Relaxed structures: P63mc InN(10-10) on R-3c InF3(01-12)

3 cells of InN(10-10) on 2 of InF3(01-12), with [0001] along [01-1-1]; the film is strained by +0.4% and −4.3% in the plane and +2.0% along its normal. The learned potential PET-MAD placed the film on the substrate, for up to three pairs of terminations. DFT then relaxed up to 6 Å on each side of the interface, with the rest of the substrate held and the rest of the film rigid, and the same atoms of each slab alone.

The interface (60 F, 68 In and 48 N atoms), relaxed in r2SCAN+rVV10:
176
Lattice="0 5.7461 0 -10.1654 0 0 0 0 56" pbc="T T F"
F -8.516 5.462 6.698
F -3.433 5.462 6.698
F -6.616 3.515 7.869
F -1.533 3.515 7.869
F -5.899 0.676 7.958
F -0.817 0.676 7.958
In -7.623 5.303 8.422
In -2.54 5.303 8.422
In -5.114 2.406 8.67
In -0.031 2.406 8.67
F -8.46 1.412 9.077
F -3.377 1.412 9.077
F -9.242 4.131 9.148
F -4.16 4.131 9.148
F -6.916 5.039 10.389
F -1.833 5.039 10.389
F -5.972 2.148 10.513
F -0.889 2.148 10.513
F -9.293 0.093 11.748
F -4.21 0.093 11.748
F -8.513 2.966 11.752
F -3.43 2.966 11.752
In -5.083 1.875 12.353
In 0 1.875 12.353
In -7.624 4.748 12.353
In -2.541 4.748 12.353
F -6.756 0.795 12.952
F -1.673 0.795 12.952
F -5.951 3.668 12.952
F -0.868 3.668 12.952
F -9.36 1.563 14.245
F -4.277 1.563 14.245
F -8.43 4.436 14.245
F -3.347 4.436 14.245
F -6.756 2.33 15.537
F -1.673 2.33 15.537
F -5.951 5.204 15.537
F -0.868 5.204 15.537
In -5.083 1.25 16.137
In 0 1.25 16.137
In -7.624 4.123 16.137
In -2.541 4.123 16.137
F -8.492 0.17 16.737
F -3.409 0.17 16.737
F -9.297 3.043 16.737
F -4.215 3.043 16.737
F -5.888 0.938 18.029
F -0.806 0.938 18.029
F -6.819 3.811 18.029
F -1.736 3.811 18.029
F -8.492 1.705 19.322
F -3.409 1.705 19.322
F -9.297 4.579 19.322
F -4.215 4.579 19.322
In -7.625 3.508 19.849
In -2.532 3.502 19.86
In -10.126 0.616 20.002
In -5.049 0.615 20.012
F -6.798 5.323 20.393
F -1.656 5.271 20.484
F -6.072 2.344 20.633
F -0.947 2.355 20.609
F -8.548 3.13 21.651
F -3.393 3.105 21.68
F -9.288 0.318 21.909
F -4.264 0.402 21.934
F -5.784 4.146 22.576
F -0.712 4.03 23.015
F -6.576 0.931 23.132
F -1.347 0.889 23.131
In -7.243 2.833 23.179
In -2.292 2.696 23.331
F -8.072 4.528 24.019
In -5.018 5.529 23.99
In -9.86 5.616 23.966
F -3.399 4.246 24.164
F -8.85 1.923 24.281
F -3.779 1.56 24.38
F -5.989 3.08 24.828
F -1.192 2.616 25.093
N -9.462 5.644 26.129
N -5.8 5.653 26.058
In -9.404 1.997 26.471
N -2.491 5.642 26.455
In -5.87 1.946 26.56
In -2.502 1.925 26.694
In -7.612 4.924 27.044
N -7.645 2.788 27.357
In -4.201 4.935 27.38
N -4.23 2.807 27.529
In -0.845 4.91 27.461
N -0.785 2.791 27.655
N -7.601 5.629 29.21
In -7.62 2.05 29.416
N -4.248 5.646 29.449
In -4.229 2.047 29.547
N -0.795 5.641 29.508
In -0.801 2.031 29.615
In -9.233 4.936 30.507
In -5.962 4.941 30.494
In -2.532 4.937 30.534
N -9.236 2.785 30.588
N -5.956 2.779 30.553
N -2.534 2.787 30.591
In -9.297 2.046 32.58
In -5.908 2.046 32.58
In -2.52 2.046 32.58
N -9.297 5.634 32.566
N -5.909 5.634 32.566
N -2.52 5.634 32.566
N -7.603 2.762 33.678
N -4.214 2.762 33.678
N -0.826 2.762 33.678
In -7.603 4.919 33.664
In -4.214 4.919 33.664
In -0.826 4.919 33.664
In -7.603 2.046 35.706
In -4.214 2.046 35.706
In -0.826 2.046 35.706
N -7.603 5.634 35.693
N -4.214 5.634 35.693
N -0.826 5.634 35.693
N -9.297 2.762 36.804
N -5.909 2.762 36.804
N -2.52 2.762 36.804
In -9.297 4.919 36.791
In -5.908 4.919 36.791
In -2.52 4.919 36.791
In -9.297 2.046 38.833
In -5.908 2.046 38.833
In -2.52 2.046 38.833
N -9.297 5.634 38.819
N -5.909 5.634 38.819
N -2.52 5.634 38.819
N -7.603 2.762 39.931
N -4.214 2.762 39.931
N -0.826 2.762 39.931
In -7.603 4.919 39.917
In -4.214 4.919 39.917
In -0.826 4.919 39.917
N -7.603 5.634 41.946
N -4.214 5.634 41.946
N -0.826 5.634 41.946
In -7.603 2.046 41.959
In -4.214 2.046 41.959
In -0.826 2.046 41.959
In -9.297 4.919 43.044
In -5.908 4.919 43.044
In -2.52 4.919 43.044
N -9.297 2.762 43.057
N -5.909 2.762 43.057
N -2.52 2.762 43.057
In -9.297 2.062 45.097
In -5.909 2.062 45.097
In -2.521 2.062 45.097
N -9.298 5.647 45.067
N -5.91 5.647 45.067
N -2.521 5.647 45.067
In -7.604 4.897 46.106
In -4.215 4.897 46.106
In -0.827 4.897 46.106
N -7.604 2.751 46.2
N -4.215 2.751 46.2
N -0.827 2.751 46.2
N -7.604 5.644 48.186
N -4.216 5.644 48.186
N -0.827 5.644 48.186
In -7.603 2.039 48.298
In -4.214 2.039 48.298
In -0.826 2.039 48.298
In -9.298 4.701 48.989
In -5.91 4.701 48.989
In -2.521 4.701 48.989
N -9.298 2.707 49.337
N -5.91 2.707 49.337
N -2.521 2.707 49.337

The strained slab of P63mc InN(10-10) alone (48 In and 48 N atoms), relaxed in r2SCAN+rVV10:
96
Lattice="0 5.7461 0 -10.1654 0 0 0 0 38.4" pbc="T T F"
N -9.267 5.554 7.674
N -5.879 5.554 7.674
N -2.49 5.554 7.674
In -9.268 1.814 7.993
In -5.879 1.814 7.993
In -2.491 1.814 7.993
In -7.573 4.888 8.715
In -4.184 4.888 8.715
In -0.796 4.888 8.715
N -7.574 2.748 8.827
N -4.185 2.748 8.827
N -0.797 2.748 8.827
N -7.573 5.598 10.816
N -4.185 5.598 10.817
N -0.796 5.598 10.817
In -7.574 1.996 10.894
In -4.185 1.996 10.894
In -0.797 1.996 10.894
N -9.268 2.744 11.946
N -5.879 2.744 11.946
N -2.491 2.744 11.946
In -9.268 4.904 11.912
In -5.879 4.904 11.912
In -2.491 4.904 11.912
In -9.267 2.019 13.968
In -5.879 2.019 13.968
In -2.49 2.019 13.968
N -9.267 5.607 13.954
N -5.879 5.607 13.954
N -2.49 5.607 13.954
N -7.573 2.735 15.066
N -4.184 2.735 15.066
N -0.796 2.735 15.066
In -7.573 4.892 15.052
In -4.184 4.892 15.052
In -0.796 4.892 15.052
In -7.573 2.019 17.094
In -4.184 2.019 17.094
In -0.796 2.019 17.094
N -7.573 5.607 17.081
N -4.184 5.607 17.081
N -0.796 5.607 17.081
N -9.267 2.735 18.192
N -5.879 2.735 18.192
N -2.49 2.735 18.192
In -9.267 4.892 18.179
In -5.879 4.892 18.179
In -2.49 4.892 18.179
In -9.267 2.019 20.221
In -5.879 2.019 20.221
In -2.49 2.019 20.221
N -9.267 5.607 20.207
N -5.879 5.607 20.207
N -2.49 5.607 20.207
N -7.573 2.735 21.319
N -4.184 2.735 21.319
N -0.796 2.735 21.319
In -7.573 4.892 21.305
In -4.184 4.892 21.305
In -0.796 4.892 21.305
In -7.573 2.019 23.347
In -4.184 2.019 23.347
In -0.796 2.019 23.347
N -7.573 5.607 23.333
N -4.184 5.607 23.333
N -0.796 5.607 23.333
N -9.267 2.735 24.445
N -5.879 2.735 24.445
N -2.49 2.735 24.445
In -9.267 4.892 24.432
In -5.879 4.892 24.432
In -2.49 4.892 24.432
In -9.268 2.035 26.485
In -5.879 2.035 26.485
In -2.491 2.035 26.485
N -9.268 5.62 26.455
N -5.88 5.62 26.455
N -2.491 5.62 26.455
In -7.574 4.87 27.494
In -4.186 4.87 27.494
In -0.797 4.87 27.494
N -7.574 2.724 27.588
N -4.185 2.724 27.588
N -0.797 2.724 27.588
N -7.574 5.617 29.574
N -4.186 5.617 29.574
N -0.797 5.617 29.574
In -7.573 2.012 29.686
In -4.184 2.012 29.686
In -0.796 2.012 29.686
In -9.268 4.674 30.377
In -5.88 4.674 30.377
In -2.491 4.674 30.377
N -9.268 2.68 30.725
N -5.88 2.68 30.725
N -2.491 2.68 30.725
